Relaxed structures from a DFT study of an adlayer of tmeda on Si-terminated NiSi2(111)

They can include metastable forms and reference structures, such as a clean host or a free molecule. Learned potentials proposed many of the starting structures, and made any amorphous part.

A slab (C18H48N6Ni48Si96), relaxed in rev-vdW-DF2 with the first 72 atoms held:
216
Lattice="13.3188 0 0 -6.6594 11.5344 0 0 0 30" pbc="T T F"
Si 2.22 0 6
Si 8.879 0 6
Si -1.11 1.922 6
Si 5.549 1.922 6
Si 2.22 3.845 6
Si 8.879 3.845 6
Si -1.11 5.767 6
Si 5.55 5.767 6
Si -4.44 7.69 6
Si 2.22 7.69 6
Si -1.11 9.612 6
Si 5.55 9.612 6
Ni 4.44 0 6.785
Ni 11.099 0 6.785
Ni 1.11 1.922 6.785
Ni 7.769 1.922 6.785
Ni -2.22 3.845 6.785
Ni 4.44 3.845 6.785
Ni 1.11 5.767 6.785
Ni 7.769 5.767 6.785
Ni -2.22 7.69 6.785
Ni 4.44 7.69 6.785
Ni -5.549 9.612 6.785
Ni 1.11 9.612 6.785
Si 0 0 7.57
Si 6.659 0 7.57
Si 3.33 1.922 7.57
Si 9.989 1.922 7.57
Si 0 3.845 7.57
Si 6.659 3.845 7.57
Si -3.33 5.767 7.57
Si 3.33 5.767 7.57
Si 0 7.69 7.57
Si 6.659 7.69 7.57
Si -3.33 9.612 7.57
Si 3.33 9.612 7.57
Si 4.44 0 9.139
Si 11.099 0 9.139
Si 1.11 1.922 9.139
Si 7.769 1.922 9.139
Si -2.22 3.845 9.139
Si 4.44 3.845 9.139
Si 1.11 5.767 9.139
Si 7.769 5.767 9.139
Si -2.22 7.69 9.139
Si 4.44 7.69 9.139
Si -5.549 9.612 9.139
Si 1.11 9.612 9.139
Ni 0 0 9.924
Ni 6.659 0 9.924
Ni 3.33 1.922 9.924
Ni 9.989 1.922 9.924
Ni 0 3.845 9.924
Ni 6.659 3.845 9.924
Ni -3.33 5.767 9.924
Ni 3.33 5.767 9.924
Ni 0 7.69 9.924
Ni 6.659 7.69 9.924
Ni -3.33 9.612 9.924
Ni 3.33 9.612 9.924
Si 2.22 0 10.709
Si 8.879 0 10.709
Si -1.11 1.922 10.709
Si 5.549 1.922 10.709
Si 2.22 3.845 10.709
Si 8.879 3.845 10.709
Si -1.11 5.767 10.709
Si 5.55 5.767 10.709
Si -4.44 7.69 10.709
Si 2.22 7.69 10.709
Si -1.11 9.612 10.709
Si 5.55 9.612 10.709
Si 0.008 0.007 12.278
Si 6.664 0.008 12.278
Si 3.335 1.928 12.278
Si 9.993 1.93 12.276
Si 0.006 3.852 12.277
Si 6.663 3.852 12.276
Si -3.326 5.776 12.277
Si 3.334 5.777 12.277
Si 0.007 7.702 12.277
Si 6.664 7.699 12.277
Si -3.325 9.624 12.279
Si 3.335 9.62 12.278
Ni 2.224 0.007 13.082
Ni 8.885 0.007 13.064
Ni -1.107 1.925 13.063
Ni 5.553 1.93 13.065
Ni 2.226 3.85 13.061
Ni 8.881 3.85 13.067
Ni -1.105 5.777 13.059
Ni 5.55 5.772 13.064
Ni -4.435 7.698 13.062
Ni 2.225 7.698 13.074
Ni -1.107 9.62 13.067
Ni 5.554 9.62 13.065
Si 7.771 1.923 13.849
Si -2.215 3.849 13.84
Si 1.113 5.769 13.844
Si 7.77 5.774 13.844
Si -2.218 7.696 13.849
Si 4.445 0.005 13.861
Si 11.101 0.002 13.853
Si 1.109 1.93 13.858
Si 4.442 3.846 13.852
Si 4.446 7.694 13.854
Si -5.549 9.614 13.857
Si 1.111 9.62 13.854
Si 8.901 0.004 15.449
Si 12.203 1.913 15.443
Si 2.242 3.849 15.441
Si 8.876 3.843 15.438
Si -1.112 5.791 15.436
Si 5.545 5.758 15.446
Si -4.421 7.703 15.443
Si 2.225 7.7 15.448
Si 5.545 9.632 15.449
Si 2.224 0.004 15.46
Si 5.544 1.941 15.45
Si -1.117 9.608 15.454
Ni -2.207 3.853 16.144
Ni 7.765 5.78 16.149
Ni 4.455 0.009 16.172
Ni 11.102 0.004 16.175
Ni 1.103 1.945 16.172
Ni 7.768 1.915 16.158
Ni 4.445 3.849 16.172
Ni 1.109 5.761 16.151
Ni -2.217 7.699 16.17
Ni 4.459 7.698 16.165
Ni 1.108 9.629 16.163
Ni 7.767 9.603 16.17
Si 0.008 0.004 16.896
Si 6.669 0.008 16.922
Si 3.319 1.93 16.907
Si 9.997 1.943 16.896
Si 6.677 3.848 16.908
Si -0.006 3.862 16.912
Si 3.331 5.778 16.883
Si 9.984 5.769 16.854
Si 0.013 7.688 16.895
Si 6.668 7.686 16.924
Si -3.329 9.627 16.931
Si 3.327 9.608 16.915
H 6.046 2.01 18.949
H -0.676 5.902 18.949
H 5.252 9.177 18.941
H -1.998 4.715 19.046
H 6.109 5.609 18.996
N 6.675 7.64 19.048
H 2.085 11.083 19.016
N 6.687 0.018 19.05
H 4.757 0.802 19.141
H 0.179 1.824 19.111
H 11.8 2.386 19.145
H 1.999 3.47 19.055
N -0.062 3.913 19.061
H 8.398 6.421 19.13
H -4.602 8.183 19.109
H 0.259 9.459 19.12
H -1.437 10.032 19.123
H 8.37 1.287 19.226
H 1.601 5.205 19.237
H 4.757 6.763 19.21
H 6.926 9.706 19.215
C 8.072 0.268 19.509
C 5.757 1.095 19.496
C -0.503 2.582 19.522
C 1.313 4.187 19.532
C -1.014 4.984 19.46
C 5.794 6.538 19.495
C 8.06 7.395 19.509
C 6.171 8.964 19.517
C -0.425 10.224 19.514
H -1.861 7.517 19.676
H 4.428 3.595 19.808
H 4.832 11.418 19.846
H 2.98 1.454 20.25
H -5.925 11.403 20.508
H 8.141 0.141 20.602
H -0.49 2.526 20.622
H 1.373 4.075 20.627
H 5.871 6.407 20.587
H 8.108 7.386 20.61
H -0.43 10.178 20.614
C -1.948 7.491 20.772
C 4.649 3.544 20.897
C 4.667 11.163 20.916
C 5.736 1.367 21.013
C -1.156 5.216 20.964
C 5.88 9.056 21.028
H 3.745 10.566 20.982
H 5.647 3.979 21.061
H -2.762 8.173 21.06
N -2.248 6.146 21.246
H -0.999 7.88 21.213
C 3.323 1.558 21.304
H 6.668 1.872 21.319
H 4.938 8.53 21.259
H 3.91 4.17 21.423
H -0.199 5.592 21.403
H 11.168 0.569 21.469
N 4.62 2.198 21.452
H -1.397 4.268 21.471
N 5.759 10.42 21.531
C -6.305 11.152 21.523
H 5.677 0.42 21.575
H 6.678 8.565 21.609
H 3.355 0.554 21.754
H 2.565 2.149 21.843
H -5.533 10.563 22.041
H 0.225 0.564 22.073
C -2.551 6.16 22.669
H -3.404 6.828 22.86
H -2.822 5.149 23.006
H -1.693 6.516 23.288

A slab (C18H48N6Ni48Si96), relaxed in rev-vdW-DF2 with the first 72 atoms held:
216
Lattice="13.3188 0 0 -6.6594 11.5344 0 0 0 30" pbc="T T F"
Si 2.22 0 6
Si 8.879 0 6
Si -1.11 1.922 6
Si 5.549 1.922 6
Si 2.22 3.845 6
Si 8.879 3.845 6
Si -1.11 5.767 6
Si 5.55 5.767 6
Si -4.44 7.69 6
Si 2.22 7.69 6
Si -1.11 9.612 6
Si 5.55 9.612 6
Ni 4.44 0 6.785
Ni 11.099 0 6.785
Ni 1.11 1.922 6.785
Ni 7.769 1.922 6.785
Ni -2.22 3.845 6.785
Ni 4.44 3.845 6.785
Ni 1.11 5.767 6.785
Ni 7.769 5.767 6.785
Ni -2.22 7.69 6.785
Ni 4.44 7.69 6.785
Ni -5.549 9.612 6.785
Ni 1.11 9.612 6.785
Si 0 0 7.57
Si 6.659 0 7.57
Si 3.33 1.922 7.57
Si 9.989 1.922 7.57
Si 0 3.845 7.57
Si 6.659 3.845 7.57
Si -3.33 5.767 7.57
Si 3.33 5.767 7.57
Si 0 7.69 7.57
Si 6.659 7.69 7.57
Si -3.33 9.612 7.57
Si 3.33 9.612 7.57
Si 4.44 0 9.139
Si 11.099 0 9.139
Si 1.11 1.922 9.139
Si 7.769 1.922 9.139
Si -2.22 3.845 9.139
Si 4.44 3.845 9.139
Si 1.11 5.767 9.139
Si 7.769 5.767 9.139
Si -2.22 7.69 9.139
Si 4.44 7.69 9.139
Si -5.549 9.612 9.139
Si 1.11 9.612 9.139
Ni 0 0 9.924
Ni 6.659 0 9.924
Ni 3.33 1.922 9.924
Ni 9.989 1.922 9.924
Ni 0 3.845 9.924
Ni 6.659 3.845 9.924
Ni -3.33 5.767 9.924
Ni 3.33 5.767 9.924
Ni 0 7.69 9.924
Ni 6.659 7.69 9.924
Ni -3.33 9.612 9.924
Ni 3.33 9.612 9.924
Si 2.22 0 10.709
Si 8.879 0 10.709
Si -1.11 1.922 10.709
Si 5.549 1.922 10.709
Si 2.22 3.845 10.709
Si 8.879 3.845 10.709
Si -1.11 5.767 10.709
Si 5.55 5.767 10.709
Si -4.44 7.69 10.709
Si 2.22 7.69 10.709
Si -1.11 9.612 10.709
Si 5.55 9.612 10.709
Si 0.004 0.009 12.277
Si 6.668 0.009 12.278
Si 3.335 1.935 12.278
Si 9.992 1.929 12.278
Si 0.006 3.853 12.277
Si 6.664 3.853 12.278
Si -3.324 5.776 12.276
Si 3.332 5.776 12.278
Si 0.006 7.698 12.278
Si 6.664 7.698 12.276
Si -3.325 9.621 12.277
Si 3.334 9.622 12.278
Ni 2.226 0.011 13.061
Ni 8.884 0.006 13.08
Ni -1.109 1.93 13.062
Ni 5.555 1.928 13.065
Ni 2.223 3.854 13.077
Ni 8.885 3.853 13.062
Ni -1.105 5.771 13.066
Ni 5.551 5.776 13.062
Ni -4.435 7.696 13.068
Ni 2.224 7.699 13.065
Ni -1.106 9.621 13.062
Ni 5.553 9.617 13.064
Si 7.769 5.77 13.845
Si -2.214 7.693 13.847
Si -5.546 9.619 13.843
Si 4.443 0.004 13.85
Si 11.106 0.003 13.858
Si 1.109 1.926 13.85
Si 7.772 1.93 13.855
Si -2.218 3.848 13.852
Si 4.445 3.849 13.852
Si 1.111 5.777 13.858
Si 4.44 7.694 13.853
Si 1.11 9.614 13.857
Si 2.241 0.011 15.441
Si -1.116 1.943 15.444
Si 5.548 1.914 15.449
Si 8.9 3.851 15.445
Si -1.112 5.758 15.449
Si 5.541 5.79 15.445
Si -4.438 7.691 15.438
Si -1.111 9.633 15.443
Si 5.546 9.603 15.445
Si 8.883 0.004 15.457
Si 2.221 3.853 15.453
Si 2.238 7.698 15.45
Ni -5.544 9.629 16.148
Ni 4.444 0.006 16.171
Ni 11.121 0.001 16.172
Ni 1.101 1.919 16.159
Ni 7.772 1.942 16.165
Ni 4.456 3.849 16.161
Ni -2.216 3.852 16.173
Ni 1.11 5.79 16.17
Ni 7.76 5.764 16.151
Ni -2.206 7.691 16.154
Ni 4.442 7.698 16.174
Ni 1.101 9.608 16.17
Si 0.014 -0.001 16.918
Si 6.67 0.019 16.915
Si 3.32 1.931 16.898
Si 10.003 1.916 16.901
Si 0.011 3.861 16.905
Si 6.665 3.856 16.915
Si 3.339 5.762 16.905
Si 9.975 5.776 16.895
Si -0.009 7.699 16.93
Si 6.672 7.71 16.895
Si -3.318 9.603 16.873
Si 3.322 9.621 16.905
H 2.113 0.382 18.94
H 12.022 1.571 19.047
N 6.675 3.875 19.042
H 8.743 4.197 18.954
H 5.351 5.517 18.995
H 1.981 8.217 18.985
H 5.962 1.889 19.121
H 8.241 2.501 19.119
H 4.696 3.154 19.114
H -0.556 5.639 19.116
H 1.65 6.479 19.131
H -1.941 6.773 19.108
N -0.045 7.691 19.065
H -1.55 9.173 19.064
H -4.952 10.189 19.071
H 4.781 10.719 19.145
N -6.585 11.505 19.071
H 0.416 2.049 19.24
H 7.075 5.943 19.22
H 6.087 9.495 19.163
H 0.122 9.791 19.253
C -0.343 1.311 19.533
C 5.684 2.882 19.509
C 8.053 3.52 19.488
C 6.288 5.229 19.497
C -0.933 6.595 19.51
C 1.361 7.47 19.512
C -0.574 8.989 19.539
C 5.779 10.482 19.544
C -5.186 11.189 19.469
H 4.091 0.233 19.67
H 10.893 3.644 19.821
H 4.176 7.604 19.82
H 9.773 1.291 20.161
H 3.094 5.251 20.227
H -0.478 1.317 20.626
H 5.645 2.86 20.61
H 6.133 5.236 20.587
H -0.982 6.558 20.609
H -0.711 8.97 20.632
H 5.738 10.466 20.645
C 4.114 0.154 20.767
C 10.728 3.763 20.914
C 4.023 7.748 20.912
C 8.299 3.598 21.007
C 1.599 7.554 21.032
C -4.904 11.207 20.971
H -2.72 4.836 21.123
H 3.882 8.825 21.096
H -1.542 11.342 21.056
H 3.963 1.172 21.199
C 9.679 1.598 21.227
H 8.273 4.649 21.342
C 3.009 5.58 21.287
N -3.545 10.746 21.25
H 1.595 0.694 21.395
N 9.576 3.035 21.43
H -1.681 3.421 21.434
H 4.944 7.43 21.428
H 1.546 8.605 21.365
N 2.887 7.02 21.46
H -5.594 10.525 21.492
H 8.79 1.103 21.648
H 7.508 3.059 21.554
H 0.819 6.999 21.578
H 2.134 5.08 21.732
H 10.564 1.219 21.762
H 3.908 5.228 21.818
C -3.373 10.503 22.675
H -2.362 10.114 22.864
H -4.101 9.756 23.02
H -3.504 11.426 23.287

A slab (C18H48N6Ni48Si96), relaxed in rev-vdW-DF2 with the first 72 atoms held:
216
Lattice="13.3188 0 0 -6.6594 11.5344 0 0 0 30" pbc="T T F"
Si 2.22 0 6
Si 8.879 0 6
Si -1.11 1.922 6
Si 5.549 1.922 6
Si 2.22 3.845 6
Si 8.879 3.845 6
Si -1.11 5.767 6
Si 5.55 5.767 6
Si -4.44 7.69 6
Si 2.22 7.69 6
Si -1.11 9.612 6
Si 5.55 9.612 6
Ni 4.44 0 6.785
Ni 11.099 0 6.785
Ni 1.11 1.922 6.785
Ni 7.769 1.922 6.785
Ni -2.22 3.845 6.785
Ni 4.44 3.845 6.785
Ni 1.11 5.767 6.785
Ni 7.769 5.767 6.785
Ni -2.22 7.69 6.785
Ni 4.44 7.69 6.785
Ni -5.549 9.612 6.785
Ni 1.11 9.612 6.785
Si 0 0 7.57
Si 6.659 0 7.57
Si 3.33 1.922 7.57
Si 9.989 1.922 7.57
Si 0 3.845 7.57
Si 6.659 3.845 7.57
Si -3.33 5.767 7.57
Si 3.33 5.767 7.57
Si 0 7.69 7.57
Si 6.659 7.69 7.57
Si -3.33 9.612 7.57
Si 3.33 9.612 7.57
Si 4.44 0 9.139
Si 11.099 0 9.139
Si 1.11 1.922 9.139
Si 7.769 1.922 9.139
Si -2.22 3.845 9.139
Si 4.44 3.845 9.139
Si 1.11 5.767 9.139
Si 7.769 5.767 9.139
Si -2.22 7.69 9.139
Si 4.44 7.69 9.139
Si -5.549 9.612 9.139
Si 1.11 9.612 9.139
Ni 0 0 9.924
Ni 6.659 0 9.924
Ni 3.33 1.922 9.924
Ni 9.989 1.922 9.924
Ni 0 3.845 9.924
Ni 6.659 3.845 9.924
Ni -3.33 5.767 9.924
Ni 3.33 5.767 9.924
Ni 0 7.69 9.924
Ni 6.659 7.69 9.924
Ni -3.33 9.612 9.924
Ni 3.33 9.612 9.924
Si 2.22 0 10.709
Si 8.879 0 10.709
Si -1.11 1.922 10.709
Si 5.549 1.922 10.709
Si 2.22 3.845 10.709
Si 8.879 3.845 10.709
Si -1.11 5.767 10.709
Si 5.55 5.767 10.709
Si -4.44 7.69 10.709
Si 2.22 7.69 10.709
Si -1.11 9.612 10.709
Si 5.55 9.612 10.709
Si 0.005 0.009 12.278
Si 6.666 0.008 12.277
Si 3.336 1.931 12.277
Si 9.992 1.931 12.278
Si 0.005 3.852 12.276
Si 6.665 3.852 12.277
Si -3.326 5.777 12.277
Si 3.334 5.775 12.277
Si 0.004 7.699 12.277
Si 6.667 7.699 12.278
Si -3.326 9.62 12.278
Si 3.335 9.624 12.278
Ni 2.225 0.009 13.064
Ni 8.883 0.009 13.076
Ni -1.109 1.931 13.064
Ni 5.555 1.925 13.065
Ni 2.224 3.849 13.07
Ni 8.884 3.854 13.064
Ni -1.107 5.771 13.063
Ni 5.552 5.775 13.061
Ni -4.435 7.697 13.077
Ni 2.225 7.7 13.061
Ni -1.109 9.62 13.063
Ni 5.555 9.618 13.065
Si 4.446 3.846 13.847
Si 1.112 5.774 13.843
Si 4.442 7.694 13.847
Si 4.441 0.003 13.854
Si 11.104 0.004 13.854
Si 1.108 1.924 13.851
Si 7.771 1.931 13.859
Si -2.219 3.849 13.853
Si 7.77 5.77 13.853
Si -2.213 7.692 13.855
Si -5.547 9.62 13.855
Si 1.109 9.616 13.85
Si 2.24 0.007 15.448
Si -1.118 1.944 15.447
Si 5.548 1.912 15.45
Si 2.22 3.843 15.442
Si 8.897 3.853 15.447
Si -1.113 5.758 15.445
Si 5.548 5.787 15.44
Si 2.239 7.701 15.442
Si -1.116 9.634 15.445
Si 5.547 9.606 15.449
Si 8.88 0.008 15.453
Si -4.436 7.697 15.453
Ni 1.113 5.784 16.146
Ni 4.443 0.007 16.176
Ni 11.113 0.003 16.163
Ni 1.099 1.918 16.161
Ni 7.769 1.946 16.171
Ni 4.456 3.843 16.154
Ni -2.218 3.852 16.174
Ni 7.761 5.765 16.164
Ni -2.2 7.692 16.166
Ni 4.446 7.697 16.167
Ni -5.546 9.633 16.165
Ni 1.101 9.61 16.159
Si 0 0.007 16.922
Si 6.669 0.017 16.909
Si 3.316 1.93 16.903
Si 9.997 1.917 16.905
Si 0.01 3.867 16.902
Si 6.656 3.856 16.927
Si 3.348 5.757 16.864
Si 9.98 5.776 16.897
Si 0.01 7.695 16.919
Si 6.671 7.71 16.905
Si -3.314 9.605 16.904
Si 3.317 9.616 16.902
H 1.681 6.349 18.831
H 2.058 0.355 18.959
H 11.969 1.632 19.014
H 8.668 4.361 18.975
H 5.162 5.382 19.028
N -0.004 0.008 19.058
H 6.098 1.824 19.138
H 4.727 2.972 19.114
N 6.634 3.869 19.068
H -0.756 5.695 19.106
H -1.949 7.035 19.137
N 0.063 7.647 19.065
H 2.116 8.03 19.143
H -1.21 9.325 19.13
H 5.956 9.547 19.127
H -5.08 10.187 19.128
H 4.683 10.804 19.124
H 0.369 2.082 19.221
H 8.309 2.631 19.151
H 6.841 5.965 19.24
H 0.535 9.698 19.246
C -0.405 1.358 19.51
C 5.731 2.789 19.522
C 8.037 3.633 19.515
C 6.125 5.182 19.524
C -0.976 6.693 19.515
C 1.437 7.22 19.458
C 5.673 10.536 19.52
C -5.28 11.204 19.498
H 2.094 4.549 19.618
C -0.251 9.001 19.564
H 10.864 3.769 19.831
H -2.443 11.39 19.802
H -3.502 9.019 20.155
H 9.764 1.423 20.265
H -0.553 1.37 20.601
H 5.68 2.762 20.622
H 5.977 5.178 20.616
H -0.987 6.634 20.613
H 5.631 10.508 20.62
C 2.106 4.505 20.717
H -0.337 8.996 20.664
C 10.706 3.928 20.921
C 1.667 6.883 20.929
C -2.601 11.509 20.897
H 1.737 3.512 21.015
C 8.278 3.743 21.033
C -5.024 11.288 21.014
H 3.907 1.046 21.104
H 3.166 4.597 21.058
H -2.75 5.007 21.09
H 2.755 7.035 21.136
C -3.593 9.322 21.223
C 9.68 1.768 21.32
H 8.231 4.799 21.348
N 1.253 5.531 21.303
H 1.586 0.803 21.351
H -1.694 3.617 21.444
N -3.73 10.757 21.427
H -1.678 11.19 21.408
N 9.563 3.21 21.472
H 7.495 3.202 21.59
H 1.133 7.595 21.581
H -5.798 10.73 21.568
H -4.464 8.805 21.653
H -2.692 8.967 21.747
H 8.803 1.278 21.771
H 10.577 1.42 21.856
C 1.196 5.386 22.749
H 0.838 4.379 23.007
H 2.189 5.531 23.235
H 0.496 6.12 23.174

A slab (C24H64N8Ni48Si96), relaxed in rev-vdW-DF2 with the first 72 atoms held:
240
Lattice="13.3188 0 0 -6.6594 11.5344 0 0 0 30" pbc="T T F"
Si 2.22 0 6
Si 8.879 0 6
Si -1.11 1.922 6
Si 5.549 1.922 6
Si 2.22 3.845 6
Si 8.879 3.845 6
Si -1.11 5.767 6
Si 5.55 5.767 6
Si -4.44 7.69 6
Si 2.22 7.69 6
Si -1.11 9.612 6
Si 5.55 9.612 6
Ni 4.44 0 6.785
Ni 11.099 0 6.785
Ni 1.11 1.922 6.785
Ni 7.769 1.922 6.785
Ni -2.22 3.845 6.785
Ni 4.44 3.845 6.785
Ni 1.11 5.767 6.785
Ni 7.769 5.767 6.785
Ni -2.22 7.69 6.785
Ni 4.44 7.69 6.785
Ni -5.549 9.612 6.785
Ni 1.11 9.612 6.785
Si 0 0 7.57
Si 6.659 0 7.57
Si 3.33 1.922 7.57
Si 9.989 1.922 7.57
Si 0 3.845 7.57
Si 6.659 3.845 7.57
Si -3.33 5.767 7.57
Si 3.33 5.767 7.57
Si 0 7.69 7.57
Si 6.659 7.69 7.57
Si -3.33 9.612 7.57
Si 3.33 9.612 7.57
Si 4.44 0 9.139
Si 11.099 0 9.139
Si 1.11 1.922 9.139
Si 7.769 1.922 9.139
Si -2.22 3.845 9.139
Si 4.44 3.845 9.139
Si 1.11 5.767 9.139
Si 7.769 5.767 9.139
Si -2.22 7.69 9.139
Si 4.44 7.69 9.139
Si -5.549 9.612 9.139
Si 1.11 9.612 9.139
Ni 0 0 9.924
Ni 6.659 0 9.924
Ni 3.33 1.922 9.924
Ni 9.989 1.922 9.924
Ni 0 3.845 9.924
Ni 6.659 3.845 9.924
Ni -3.33 5.767 9.924
Ni 3.33 5.767 9.924
Ni 0 7.69 9.924
Ni 6.659 7.69 9.924
Ni -3.33 9.612 9.924
Ni 3.33 9.612 9.924
Si 2.22 0 10.709
Si 8.879 0 10.709
Si -1.11 1.922 10.709
Si 5.549 1.922 10.709
Si 2.22 3.845 10.709
Si 8.879 3.845 10.709
Si -1.11 5.767 10.709
Si 5.55 5.767 10.709
Si -4.44 7.69 10.709
Si 2.22 7.69 10.709
Si -1.11 9.612 10.709
Si 5.55 9.612 10.709
Si 0.005 0.009 12.275
Si 6.665 0.01 12.275
Si 3.337 1.932 12.281
Si 9.993 1.93 12.281
Si 0.006 3.853 12.275
Si 6.665 3.854 12.275
Si -3.324 5.776 12.275
Si 3.335 5.777 12.275
Si 0.007 7.699 12.281
Si 6.663 7.697 12.281
Si -3.324 9.621 12.275
Si 3.335 9.621 12.275
Ni 2.224 0.005 13.062
Ni 8.88 0.003 13.067
Ni -1.103 1.929 13.062
Ni 5.559 1.931 13.067
Ni 2.223 3.855 13.063
Ni 8.881 3.855 13.063
Ni -1.106 5.772 13.062
Ni 5.55 5.771 13.067
Ni -4.433 7.696 13.062
Ni 2.229 7.698 13.067
Ni -1.107 9.623 13.063
Ni 5.552 9.622 13.063
Si 4.442 0.009 13.85
Si 11.099 0.007 13.849
Si 1.116 1.927 13.846
Si -2.218 3.847 13.844
Si 1.112 5.776 13.85
Si 7.769 5.775 13.85
Si -2.213 7.694 13.847
Si -5.548 9.614 13.844
Si 7.778 1.927 13.855
Si 4.44 3.845 13.854
Si 4.448 7.694 13.855
Si 1.11 9.613 13.854
Si -1.081 1.929 15.443
Si 2.21 3.876 15.444
Si 8.869 3.876 15.444
Si -1.117 5.754 15.443
Si -4.411 7.696 15.443
Si -1.12 9.643 15.444
Si 5.54 9.643 15.444
Si -4.447 11.521 15.443
Si 5.588 1.93 15.45
Si 5.537 5.745 15.45
Si 2.258 7.697 15.45
Si 2.207 11.513 15.45
Ni 4.437 0.029 16.16
Ni 11.088 0.025 16.159
Ni 1.131 1.929 16.155
Ni 7.804 1.929 16.17
Ni 4.429 3.826 16.167
Ni 11.096 3.837 16.152
Ni 1.108 5.796 16.16
Ni 7.759 5.792 16.16
Ni -2.199 7.697 16.155
Ni 4.474 7.697 16.169
Ni 1.099 9.593 16.167
Ni 7.766 9.604 16.152
Si -0.002 0.004 16.895
Si 6.668 0.006 16.91
Si 3.322 1.923 16.915
Si 10.006 1.937 16.915
Si 6.663 3.849 16.91
Si 0.01 3.857 16.894
Si -3.332 5.771 16.896
Si 3.338 5.773 16.91
Si -0.007 7.69 16.915
Si 6.676 7.705 16.914
Si -3.32 9.625 16.895
Si 3.333 9.617 16.909
H 8.536 0.496 18.881
H 5.306 2.475 18.877
H 5.206 6.261 18.877
H 1.973 8.256 18.876
H 9.643 4.008 19.047
H 6.307 9.774 19.049
H 1.462 0.873 19.099
H 12.039 1.255 19.107
N 3.301 1.895 19.073
N 10.041 1.943 19.071
H -1.474 3.027 19.094
H 1.711 3.271 19.052
H -0.41 5.584 19.111
H -1.859 6.624 19.098
H 8.708 7.025 19.108
N -0.027 7.662 19.072
N 6.708 7.71 19.071
H -4.809 8.797 19.098
H -1.629 9.025 19.051
H -3.758 11.355 19.11
H 5.057 0.76 19.216
H 8.2 2.971 19.244
H 3.33 4.003 19.245
H 6.817 5.622 19.213
H 1.737 6.54 19.217
H 4.866 8.734 19.243
H -0.016 9.771 19.244
H 3.488 11.39 19.216
C 9.44 0.649 19.503
C 2.472 0.75 19.517
C 4.723 1.769 19.502
C 11.447 2.091 19.513
C 9.253 3.1 19.538
C 2.693 3.156 19.54
C 6.109 6.414 19.5
C -0.847 6.51 19.517
C 1.395 7.547 19.501
C 8.114 7.859 19.515
C -0.646 8.918 19.539
C 5.918 8.865 19.538
H 2.438 0.718 20.616
H 11.493 2.105 20.613
H 2.561 3.129 20.635
H 9.344 3.202 20.632
H -0.883 6.479 20.616
H 8.159 7.872 20.614
H -0.777 8.89 20.634
H 6.007 8.967 20.632
H 1.309 5.229 20.93
H 8.177 5.351 20.918
H -2.042 10.982 20.926
H 4.849 11.12 20.922
C 8.995 0.54 20.956
C 5.045 2.102 20.953
H 6.161 2.071 21.036
H 5.133 5.319 21.036
C 5.663 6.302 20.953
C 1.714 7.885 20.952
H 2.83 7.862 21.036
H 1.806 11.092 21.042
H 8.233 1.307 21.166
H 4.761 3.146 21.163
H 4.899 7.068 21.165
H 1.423 8.928 21.16
C 7.681 5.35 21.897
C 1.55 5.665 21.908
C 4.354 11.124 21.902
C -1.795 11.415 21.904
N 10.034 0.663 21.975
N 4.423 1.265 21.976
N 6.7 6.422 21.974
N 1.097 7.047 21.977
H 7.222 4.345 22.051
H 2.65 5.571 22.067
H 3.895 10.12 22.061
H -0.695 11.312 22.058
H 1.038 5.071 22.68
H 8.451 5.499 22.668
H -2.308 10.823 22.676
H 5.126 11.276 22.671
C 9.437 0.732 23.299
C 4.666 1.819 23.298
C 6.102 6.486 23.297
C 1.333 7.606 23.297
H 0.929 8.629 23.348
H 8.745 1.586 23.354
H 4.272 2.845 23.353
H 5.409 7.339 23.355
H 5.753 1.855 23.553
H 5.53 5.561 23.552
H 2.419 7.653 23.554
H 2.205 11.343 23.558
H 10.221 0.869 24.057
H 4.159 1.209 24.059
H 6.885 6.621 24.056
H 0.829 6.994 24.059
